Relaxed crystal structures

CrNbI6 (P-31m), relaxed in r2SCAN+rVV10:
{"group": "P-31m", "cell": {"a": 7.1, "c": 6.663}, "sites": [["Cr", "1a", 0, 0, 0], ["Nb", "1b", 0, 0, 0.5], ["I", "6k", 0.3162, 0, 0.2424]]}

Sr2CrNbO6 (I4/m), relaxed in r2SCAN+rVV10:
{"group": "I4/m", "cell": {"a": 5.543, "c": 7.884}, "sites": [["Sr", "4d", 0, 0.5, 0.25], ["Cr", "2a", 0, 0, 0], ["Nb", "2b", 0, 0, 0.5], ["O", "4e", 0, 0, 0.2491], ["O", "8h", 0.2748, 0.2237, 0]]}

CrNbO4 (I41md), relaxed in r2SCAN+rVV10:
{"group": "I4_1md", "cell": {"a": 6.568, "c": 6}, "sites": [["Cr", "4a", 0, 0, 0], ["Nb", "4a", 0, 0, 0.4888], ["O", "8b", 0, 0.1997, 0.2564], ["O", "8b", 0, 0.1954, 0.7541]]}

CrNbF6 (P-1), relaxed in r2SCAN+rVV10:
{"group": "P-1", "cell": {"a": 5.601, "b": 5.78, "c": 5.515, "alpha": 54.09, "beta": 52.87, "gamma": 52.3}, "sites": [["Cr", "1a", 0, 0, 0], ["Nb", "1h", 0.5, 0.5, 0.5], ["F", "2i", 0.7553, 0.1083, 0.3904], ["F", "2i", 0.3972, 0.7468, 0.0974], ["F", "2i", 0.1164, 0.4135, 0.7336]]}

CrNbF6 (R-3), relaxed in r2SCAN+rVV10:
{"group": "R-3", "cell": {"a": 4.961, "c": 14.24}, "sites": [["Cr", "3a", 0, 0, 0], ["Nb", "3b", 0, 0, 0.5], ["F", "18f", 0.3107, 0.3279, 0.0796]]}

CrNbOF5 (P1), relaxed in r2SCAN+rVV10:
{"group": "P1", "cell": {"a": 5.423, "b": 5.487, "c": 5.434, "alpha": 55.55, "beta": 55.1, "gamma": 55.83}, "sites": [["Cr", "1a", 0, 0, 0], ["Nb", "1a", 0.4676, 0.4855, 0.5235], ["O", "1a", 0.1479, 0.3405, 0.7512], ["F", "1a", 0.8582, 0.6407, 0.2501], ["F", "1a", 0.7836, 0.1058, 0.3764], ["F", "1a", 0.2285, 0.8859, 0.6248], ["F", "1a", 0.3805, 0.7375, 0.1075], ["F", "1a", 0.6207, 0.2603, 0.8945]]}

Mg2CrNbO6 (R3), relaxed in r2SCAN+rVV10:
{"group": "R3", "cell": {"a": 5.105, "c": 13.725}, "sites": [["Mg", "3a", 0, 0, 0.288], ["Mg", "3a", 0, 0, 0.7823], ["Cr", "3a", 0, 0, 0.9918], ["Nb", "3a", 0, 0, 0.4946], ["O", "9b", 0.043, 0.3516, 0.0632], ["O", "9b", 0.6498, 0.958, 0.5632]]}

Cr2NbO5F (P1), relaxed in r2SCAN+rVV10:
{"group": "P1", "cell": {"a": 5.027, "b": 4.972, "c": 4.355, "alpha": 90.11, "beta": 88.82, "gamma": 120.16}, "sites": [["Cr", "1a", 0, 0, 0], ["Cr", "1a", 0.3568, 0.6512, 0.5067], ["Nb", "1a", 0.7146, 0.3573, 0.5361], ["F", "1a", 0.3462, 0.9891, 0.2559], ["O", "1a", 0.0111, 0.3273, 0.2618], ["O", "1a", 0.6836, 0.6564, 0.2624], ["O", "1a", 0.6741, -0.0114, 0.752], ["O", "1a", 0.0291, 0.6716, 0.7576], ["O", "1a", 0.3453, 0.3181, 0.7415]]}

CrNbVO6 (C2), relaxed in r2SCAN+rVV10:
{"group": "C2", "cell": {"a": 4.894, "b": 8.618, "c": 4.345, "beta": 91.36}, "sites": [["Cr", "2a", 0, 0, 0], ["Nb", "2a", 0, 0.3393, 0], ["V", "2b", 0, 0.669, 0.5], ["O", "4c", 0.167, 0.8282, 0.2433], ["O", "4c", 0.1699, 0.4988, 0.2491], ["O", "4c", 0.184, 0.1609, 0.249]]}

MnCrNbO6 (P312), relaxed in r2SCAN+rVV10:
{"group": "P312", "cell": {"a": 4.901, "c": 4.274}, "sites": [["Mn", "1a", 0, 0, 0], ["Cr", "1d", "1/3", "2/3", 0.5], ["Nb", "1f", "2/3", "1/3", 0.5], ["O", "6l", 0.3242, -0.0015, 0.2487]]}

CrNbO4 (Pnc2), relaxed in r2SCAN+rVV10:
{"group": "Pnc2", "cell": {"a": 4.959, "b": 4.638, "c": 5.54}, "sites": [["Cr", "2a", 0, 0, 0.16], ["Nb", "2b", 0.5, 0, 0.8187], ["O", "4c", 0.178, 0.2726, 0.4003], ["O", "4c", 0.3286, 0.7242, 0.624]]}
